Relaxed point defects in CsVO3 (Pbcm)

Each is one defect in a periodic cell, named by the atoms that it adds and removes. Nearby atoms may have rearranged, and its site needn't be the most stable one. Unless it was free, the lattice is the bulk crystal's, which may come from another functional.

One V vacancy (Cs16O48V15, net moment 1 μB), relaxed in r2SCAN:
79
Lattice="0 0 11.5653 0 12.3017 0 -10.9141 0 -17.348" pbc="T T T"
Cs -10.896 4.736 -15.902
Cs -10.741 10.794 -15.902
O -8.712 11.678 -13.13
Cs -10.484 7.358 -12.982
V -8.509 4.084 -12.908
O -10.175 4.304 -12.89
O -8.427 9.326 -11.568
O -7.959 3.025 -11.529
O -7.629 0.622 -10.12
O -10.078 1.773 -10.12
V -8.449 2.046 -10.12
O -8.73 6.931 -10.12
V -7.937 8.357 -10.12
Cs -10.523 11.063 -10.12
O -7.959 3.025 -8.71
O -8.427 9.326 -8.671
O -7.721 5.569 -7.369
Cs -5.945 1.303 -7.267
V -8.509 4.084 -7.331
O -10.175 4.304 -7.35
O -4.629 4.259 -7.301
Cs -10.484 7.358 -7.257
Cs -5.05 7.324 -7.196
V -7.938 10.238 -7.193
O -6.315 10.486 -7.17
O -8.712 11.678 -7.109
O -8.087 3.298 -5.92
O -8.436 9.234 -5.778
O -7.796 0.739 -4.337
O -8.934 1.126 -4.337
O -4.676 1.858 -4.337
V -3.051 2.126 -4.337
Cs -6.14 4.823 -4.337
O -8.662 6.834 -4.337
O -3.274 6.822 -4.337
O -6.283 8.064 -4.337
V -7.909 8.283 -4.337
Cs -4.921 11.102 -4.337
O -2.556 3.076 -2.888
O -8.436 9.234 -2.896
O -2.995 9.224 -2.892
O -8.087 3.298 -2.754
O -2.296 5.549 -1.545
Cs -5.05 7.324 -1.478
V -7.938 10.238 -1.481
O -6.315 10.486 -1.504
Cs -5.945 1.303 -1.407
V -2.998 4.082 -1.447
O -4.629 4.259 -1.373
V -2.475 10.145 -1.433
O -3.241 11.587 -1.385
O -7.721 5.569 -1.305
O -2.384 3.183 0.001
O -2.932 9.163 0.009
O -1.834 0.871 1.446
O -4.394 1.786 1.446
V -2.805 2.201 1.446
Cs -5.976 4.974 1.446
O -3.38 6.773 1.446
O -0.896 7.81 1.446
O -6.316 8.096 1.446
V -2.508 8.146 1.446
Cs -5.008 11.074 1.446
O -2.384 3.183 2.89
O -2.932 9.163 2.882
V -2.998 4.082 4.338
V -2.475 10.145 4.325
O -3.241 11.587 4.276
Cs -0.443 1.218 4.407
O -2.296 5.549 4.436
O -0.848 10.392 4.35
O -2.556 3.076 5.78
O -2.995 9.224 5.783
O -2.268 0.69 7.228
Cs -0.51 4.947 7.228
O -0.874 8.015 7.228
V -2.5 8.253 7.228
Cs -0.443 1.218 10.049
O -0.848 10.392 10.107
